Relaxed structures: La8Ge3Se5

In La8Ge3Se5, one Se atom in 10 (site 1 of 3) was replaced by P, S or Cl. All runs used one cell of 32 atoms, in which the atoms and the lattice relaxed.

La8Ge3Se5 (R-3m), relaxed in r2SCAN:
{"group": "R-3m", "cell": {"a": 8.765, "c": 21.434}, "sites": [["Ge", "9d", 0, 0.5, 0.5], ["La", "6c", 0, 0, 0.247], ["La", "18h", 0.0061, 0.503, 0.753], ["Se", "3a", 0, 0, 0], ["Se", "3b", 0, 0, 0.5], ["Se", "9e", 0, 0.5, 0]]}

La8Ge3Se5 (R-3m), relaxed in HSE06:
{"group": "R-3m", "cell": {"a": 8.738, "c": 21.349}, "sites": [["Ge", "9d", 0, 0.5, 0.5], ["La", "6c", 0, 0, 0.2471], ["La", "18h", 0.0059, 0.503, 0.7529], ["Se", "3a", 0, 0, 0], ["Se", "3b", 0, 0, 0.5], ["Se", "9e", 0, 0.5, 0]]}

P substituting for Se (site 1 of 3) in La8Ge3Se5 (R-3m), 1 in 10, relaxed in r2SCAN:
{"group": "R-3m", "cell": {"a": 8.769, "c": 42.822}, "sites": [["Ge", "18h", 0.0008, 0.5004, 0.2498], ["La", "6c", 0, 0, 0.1234], ["La", "6c", 0, 0, 0.3765], ["La", "18h", 0.0052, 0.5026, 0.1231], ["La", "18h", 0.0129, 0.5065, 0.6248], ["P", "3a", 0, 0, 0], ["Se", "3b", 0, 0, 0.5], ["Se", "6c", 0, 0, 0.2506], ["Se", "9d", 0, 0.5, 0.5], ["Se", "9e", 0, 0.5, 0]]}

P substituting for Se (site 1 of 3) in La8Ge3Se5 (R-3m), 1 in 10, relaxed in PBEsol:
{"group": "R-3m", "cell": {"a": 8.638, "c": 42.072}, "sites": [["Ge", "18h", 0.0008, 0.5004, 0.2498], ["La", "6c", 0, 0, 0.1239], ["La", "6c", 0, 0, 0.376], ["La", "18h", 0.0032, 0.5016, 0.1237], ["La", "18h", 0.0105, 0.5052, 0.6251], ["P", "3a", 0, 0, 0], ["Se", "3b", 0, 0, 0.5], ["Se", "6c", 0, 0, 0.2506], ["Se", "9d", 0, 0.5, 0.5], ["Se", "9e", 0, 0.5, 0]]}

P substituting for Se (site 1 of 3) in La8Ge3Se5 (R-3m), 1 in 10, relaxed in HSE06:
{"group": "R-3m", "cell": {"a": 8.741, "c": 42.653}, "sites": [["Ge", "18h", 0.0008, 0.5004, 0.2498], ["La", "6c", 0, 0, 0.1234], ["La", "6c", 0, 0, 0.3764], ["La", "18h", 0.005, 0.5025, 0.1231], ["La", "18h", 0.0129, 0.5064, 0.6249], ["P", "3a", 0, 0, 0], ["Se", "3b", 0, 0, 0.5], ["Se", "6c", 0, 0, 0.2505], ["Se", "9d", 0, 0.5, 0.5], ["Se", "9e", 0, 0.5, 0]]}

S substituting for Se (site 1 of 3) in La8Ge3Se5 (R-3m), 1 in 10, relaxed in r2SCAN:
{"group": "R-3m", "cell": {"a": 8.755, "c": 42.716}, "sites": [["Ge", "18h", 0.0004, 0.5002, 0.7498], ["La", "6c", 0, 0, 0.1234], ["La", "6c", 0, 0, 0.3763], ["La", "18h", 0.0052, 0.5026, 0.1232], ["La", "18h", 0.0105, 0.5053, 0.6244], ["S", "3a", 0, 0, 0], ["Se", "3b", 0, 0, 0.5], ["Se", "6c", 0, 0, 0.2509], ["Se", "9d", 0, 0.5, 0.5], ["Se", "9e", 0, 0.5, 0]]}

S substituting for Se (site 1 of 3) in La8Ge3Se5 (R-3m), 1 in 10, relaxed in PBEsol:
{"group": "R-3m", "cell": {"a": 8.628, "c": 41.95}, "sites": [["Ge", "18h", 0.0003, 0.5002, 0.7498], ["La", "6c", 0, 0, 0.1239], ["La", "6c", 0, 0, 0.3758], ["La", "18h", 0.0032, 0.5016, 0.1236], ["La", "18h", 0.0089, 0.5044, 0.6249], ["S", "3a", 0, 0, 0], ["Se", "3b", 0, 0, 0.5], ["Se", "6c", 0, 0, 0.251], ["Se", "9d", 0, 0.5, 0.5], ["Se", "9e", 0, 0.5, 0]]}

S substituting for Se (site 1 of 3) in La8Ge3Se5 (R-3m), 1 in 10, relaxed in HSE06:
{"group": "R-3m", "cell": {"a": 8.726, "c": 42.54}, "sites": [["Ge", "18h", 0.0003, 0.5002, 0.7498], ["La", "6c", 0, 0, 0.1235], ["La", "6c", 0, 0, 0.3762], ["La", "18h", 0.0051, 0.5025, 0.1232], ["La", "18h", 0.0104, 0.5052, 0.6244], ["S", "3a", 0, 0, 0], ["Se", "3b", 0, 0, 0.5], ["Se", "6c", 0, 0, 0.2509], ["Se", "9d", 0, 0.5, 0.5], ["Se", "9e", 0, 0.5, 0]]}

Cl substituting for Se (site 1 of 3) in La8Ge3Se5 (R-3m), 1 in 10, relaxed in r2SCAN:
{"group": "R-3m", "cell": {"a": 8.753, "c": 42.759}, "sites": [["Cl", "3a", 0, 0, 0], ["Ge", "18h", 0.0012, 0.5006, 0.7495], ["La", "6c", 0, 0, 0.1234], ["La", "6c", 0, 0, 0.3763], ["La", "18h", 0.0025, 0.5013, 0.6231], ["La", "18h", 0.0062, 0.5031, 0.1235], ["Se", "3b", 0, 0, 0.5], ["Se", "6c", 0, 0, 0.2502], ["Se", "9d", 0, 0.5, 0.5], ["Se", "9e", 0, 0.5, 0]]}

Cl substituting for Se (site 1 of 3) in La8Ge3Se5 (R-3m), 1 in 10, relaxed in PBEsol:
{"group": "R-3m", "cell": {"a": 8.628, "c": 41.942}, "sites": [["Cl", "3a", 0, 0, 0], ["Ge", "18h", 0.0012, 0.5006, 0.7495], ["La", "6c", 0, 0, 0.1239], ["La", "6c", 0, 0, 0.3757], ["La", "18h", 0.0017, 0.5009, 0.6239], ["La", "18h", 0.0041, 0.5021, 0.1239], ["Se", "3b", 0, 0, 0.5], ["Se", "6c", 0, 0, 0.2505], ["Se", "9d", 0, 0.5, 0.5], ["Se", "9e", 0, 0.5, 0]]}

Cl substituting for Se (site 1 of 3) in La8Ge3Se5 (R-3m), 1 in 10, relaxed in HSE06:
{"group": "R-3m", "cell": {"a": 8.723, "c": 42.614}, "sites": [["Cl", "3a", 0, 0, 0], ["Ge", "18h", 0.0011, 0.5006, 0.7496], ["La", "6c", 0, 0, 0.1235], ["La", "6c", 0, 0, 0.3763], ["La", "18h", 0.0016, 0.5008, 0.623], ["La", "18h", 0.0061, 0.5031, 0.1237], ["Se", "3b", 0, 0, 0.5], ["Se", "6c", 0, 0, 0.2501], ["Se", "9d", 0, 0.5, 0.5], ["Se", "9e", 0, 0.5, 0]]}
